Relaxed structures from a DFT study of Ru on W's site in W (Im-3m)

They can include metastable forms and reference structures, such as a clean host or a free molecule. Learned potentials proposed many of the starting structures, and made any amorphous part.

A periodic cell (RuW215), relaxed in r2SCAN:
216
Lattice="-9.507 9.507 9.507 9.507 -9.507 9.507 9.507 9.507 -9.507" pbc="T T T"
W 7.916 7.916 -7.916
W 6.337 6.337 -6.337
W 9.507 6.343 -6.343
W 6.343 9.507 -6.343
W 4.753 4.753 -4.753
W 7.923 4.754 -4.754
W 11.091 4.754 -4.754
W 4.754 7.923 -4.754
W 7.923 7.923 -4.755
W 4.754 11.091 -4.754
W 3.17 3.17 -3.17
W 6.338 3.169 -3.169
W 9.507 3.168 -3.168
W 12.676 3.169 -3.169
W 3.169 6.338 -3.169
W 6.338 6.338 -3.169
W 9.507 6.338 -3.17
W 3.168 9.507 -3.168
W 6.338 9.507 -3.17
W 3.169 12.676 -3.169
W 1.591 1.591 -1.591
W 4.752 1.584 -1.584
W 7.922 1.584 -1.584
W 11.092 1.584 -1.584
W 14.262 1.584 -1.584
W 1.584 4.752 -1.584
W 4.753 4.753 -1.584
W 7.922 4.753 -1.585
W 11.092 4.753 -1.585
W 1.584 7.922 -1.584
W 4.753 7.922 -1.585
W 7.923 7.923 -1.585
W 1.584 11.092 -1.584
W 4.753 11.092 -1.585
W 1.584 14.262 -1.584
Ru 0 0 0
W 3.141 0 0
W 6.329 0 0
W 9.507 0 0
W 12.685 0 0
W 15.873 0 0
W 0 3.141 0
W 3.164 3.164 0
W 6.337 3.169 0
W 9.507 3.169 0
W 12.677 3.169 0
W 0 6.329 0
W 3.169 6.337 0
W 6.339 6.339 0
W 9.507 6.338 0
W 0 9.507 0
W 3.169 9.507 0
W 6.338 9.507 0
W 0 12.685 0
W 3.169 12.677 0
W 0 15.873 0
W 1.591 -1.591 1.591
W 4.752 -1.584 1.584
W 7.922 -1.584 1.584
W 11.092 -1.584 1.584
W 14.262 -1.584 1.584
W -1.591 1.591 1.591
W 1.591 1.591 1.591
W 4.752 1.584 1.584
W 7.922 1.584 1.584
W 11.092 1.584 1.584
W 14.262 1.584 1.584
W -1.584 4.752 1.584
W 1.584 4.752 1.584
W 4.753 4.753 1.584
W 7.922 4.753 1.585
W 11.092 4.753 1.585
W -1.584 7.922 1.584
W 1.584 7.922 1.584
W 4.753 7.922 1.585
W 7.923 7.923 1.585
W -1.584 11.092 1.584
W 1.584 11.092 1.584
W 4.753 11.092 1.585
W -1.584 14.262 1.584
W 1.584 14.262 1.584
W 0 0 3.141
W 3.17 -3.17 3.17
W 6.338 -3.169 3.169
W 9.507 -3.168 3.168
W 12.676 -3.169 3.169
W 3.164 0 3.164
W 6.337 0 3.169
W 9.507 0 3.169
W 12.677 0 3.169
W -3.17 3.17 3.17
W 0 3.164 3.164
W 3.17 3.17 3.17
W 6.338 3.169 3.169
W 9.507 3.168 3.168
W 12.676 3.169 3.169
W -3.169 6.338 3.169
W 0 6.337 3.169
W 3.169 6.338 3.169
W 6.338 6.338 3.169
W 9.507 6.338 3.17
W -3.168 9.507 3.168
W 0 9.507 3.169
W 3.168 9.507 3.168
W 6.338 9.507 3.17
W -3.169 12.676 3.169
W 0 12.677 3.169
W 3.169 12.676 3.169
W 4.753 -4.753 4.753
W 7.923 -4.754 4.754
W 11.091 -4.754 4.754
W 1.584 -1.584 4.752
W 4.753 -1.584 4.753
W 7.922 -1.585 4.753
W 11.092 -1.585 4.753
W -1.584 1.584 4.752
W 1.584 1.584 4.752
W 4.753 1.584 4.753
W 7.922 1.585 4.753
W 11.092 1.585 4.753
W -4.753 4.753 4.753
W -1.584 4.753 4.753
W 1.584 4.753 4.753
W 4.753 4.753 4.753
W 7.923 4.754 4.754
W 11.091 4.754 4.754
W -4.754 7.923 4.754
W -1.585 7.922 4.753
W 1.585 7.922 4.753
W 4.754 7.923 4.754
W 7.923 7.923 4.755
W -4.754 11.091 4.754
W -1.585 11.092 4.753
W 1.585 11.092 4.753
W 4.754 11.091 4.754
W 6.337 -6.337 6.337
W 9.507 -6.343 6.343
W 3.169 -3.169 6.338
W 6.338 -3.169 6.338
W 9.507 -3.17 6.338
W 0 0 6.329
W 3.169 0 6.337
W 6.339 0 6.339
W 9.507 0 6.338
W -3.169 3.169 6.338
W 0 3.169 6.337
W 3.169 3.169 6.338
W 6.338 3.169 6.338
W 9.507 3.17 6.338
W -6.337 6.337 6.337
W -3.169 6.338 6.338
W 0 6.339 6.339
W 3.169 6.338 6.338
W 6.337 6.337 6.337
W 9.507 6.343 6.343
W -6.343 9.507 6.343
W -3.17 9.507 6.338
W 0 9.507 6.338
W 3.17 9.507 6.338
W 6.343 9.507 6.343
W 7.916 -7.916 7.916
W 4.754 -4.754 7.923
W 7.923 -4.755 7.923
W 1.584 -1.584 7.922
W 4.753 -1.585 7.922
W 7.923 -1.585 7.923
W -1.584 1.584 7.922
W 1.584 1.584 7.922
W 4.753 1.585 7.922
W 7.923 1.585 7.923
W -4.754 4.754 7.923
W -1.585 4.753 7.922
W 1.585 4.753 7.922
W 4.754 4.754 7.923
W 7.923 4.755 7.923
W -7.916 7.916 7.916
W -4.755 7.923 7.923
W -1.585 7.923 7.923
W 1.585 7.923 7.923
W 4.755 7.923 7.923
W 7.916 7.916 7.916
W 6.343 -6.343 9.507
W 3.168 -3.168 9.507
W 6.338 -3.17 9.507
W 0 0 9.507
W 3.169 0 9.507
W 6.338 0 9.507
W -3.168 3.168 9.507
W 0 3.169 9.507
W 3.168 3.168 9.507
W 6.338 3.17 9.507
W -6.343 6.343 9.507
W -3.17 6.338 9.507
W 0 6.338 9.507
W 3.17 6.338 9.507
W 6.343 6.343 9.507
W 4.754 -4.754 11.091
W 1.584 -1.584 11.092
W 4.753 -1.585 11.092
W -1.584 1.584 11.092
W 1.584 1.584 11.092
W 4.753 1.585 11.092
W -4.754 4.754 11.091
W -1.585 4.753 11.092
W 1.585 4.753 11.092
W 4.754 4.754 11.091
W 3.169 -3.169 12.676
W 0 0 12.685
W 3.169 0 12.677
W -3.169 3.169 12.676
W 0 3.169 12.677
W 3.169 3.169 12.676
W 1.584 -1.584 14.262
W -1.584 1.584 14.262
W 1.584 1.584 14.262
W 0 0 15.873
